Relaxed point defects in HfZr2C3 (P-3m1)

Each is one defect in a periodic cell, named by the atoms that it adds and removes. Nearby atoms may have rearranged, and its site needn't be the most stable one. Unless it was free, the lattice is the bulk crystal's, which may come from another functional.

One interstitial C atom (C37Hf12Zr24), relaxed in r2SCAN with the lattice free:
73
Lattice="-3.306 -5.7379 8.163 -6.6131 -0.0348 -8.188 3.3052 -5.8061 -8.2116" pbc="T T T"
C -3.314 -5.871 -12.338
C -0.018 -5.815 -12.303
Zr -3.306 -7.748 -10.949
Zr -4.939 -4.897 -10.908
Zr -1.679 -4.896 -10.909
C -4.964 -6.766 -9.572
C -1.659 -6.77 -9.567
C -3.304 -3.884 -9.492
Hf -4.951 -8.685 -8.265
Hf -3.309 -5.808 -8.208
Hf -0.021 -5.831 -8.228
Hf -4.97 -2.937 -8.166
Hf -1.643 -2.93 -8.168
C -4.923 -10.647 -6.951
C -6.618 -7.738 -6.939
C -3.324 -7.724 -6.874
C -0.008 -7.739 -6.893
C -4.957 -4.856 -6.859
C 1.602 -4.883 -6.942
C -1.635 -4.842 -6.856
C -6.617 -1.981 -6.866
C -3.298 -1.964 -6.834
Zr -6.616 -9.876 -5.835
Zr -3.29 -9.678 -5.549
Zr -1.683 -6.777 -5.493
Zr 1.632 -6.806 -5.505
Zr -4.982 -6.726 -5.523
Zr -6.616 -3.874 -5.482
Zr -3.305 -3.878 -5.483
Zr -0.021 -3.923 -5.537
Zr -4.944 -1.031 -5.476
C -7.99 -8.675 -4.125
C -6.613 -8.683 -4.132
C -5.237 -8.685 -4.142
C -1.71 -8.678 -4.138
C 1.637 -8.678 -4.138
C -6.608 -5.751 -4.093
C -3.319 -5.806 -4.12
C 0.011 -5.781 -4.123
C -4.945 -2.91 -4.105
C -1.598 -2.909 -4.105
Zr -1.685 -10.581 -2.781
Zr -0.003 -7.71 -2.761
Zr -3.288 -7.665 -2.706
Zr -8.282 -4.785 -2.744
Zr -4.94 -4.781 -2.738
Zr -1.625 -4.811 -2.75
Zr -3.302 -1.939 -2.731
Zr -0.018 -1.909 -2.694
Zr -6.612 -7.483 -2.433
C -3.326 -9.625 -1.403
C -0.01 -9.623 -1.41
C -1.673 -6.745 -1.387
C 0.015 -3.863 -1.369
C -6.61 -3.835 -1.353
C -3.301 -3.848 -1.35
C -1.642 -0.991 -1.373
C -8.305 -6.713 -1.318
C -4.91 -6.704 -1.301
Hf -1.665 -8.657 -0.075
Hf -0.025 -0.043 -0.061
Hf -3.287 -5.756 -0.015
Hf 0.001 -5.78 -0.035
Hf -6.588 -5.738 0.03
Hf -4.956 -2.884 -0.018
Hf -1.658 -2.898 -0.013
C -3.289 -7.7 1.323
C -4.972 -4.791 1.341
C -1.649 -4.817 1.324
Zr -4.929 -6.744 2.701
Zr -1.629 -6.692 2.666
Zr -3.311 -3.842 2.7
C -3.29 -5.773 4.06
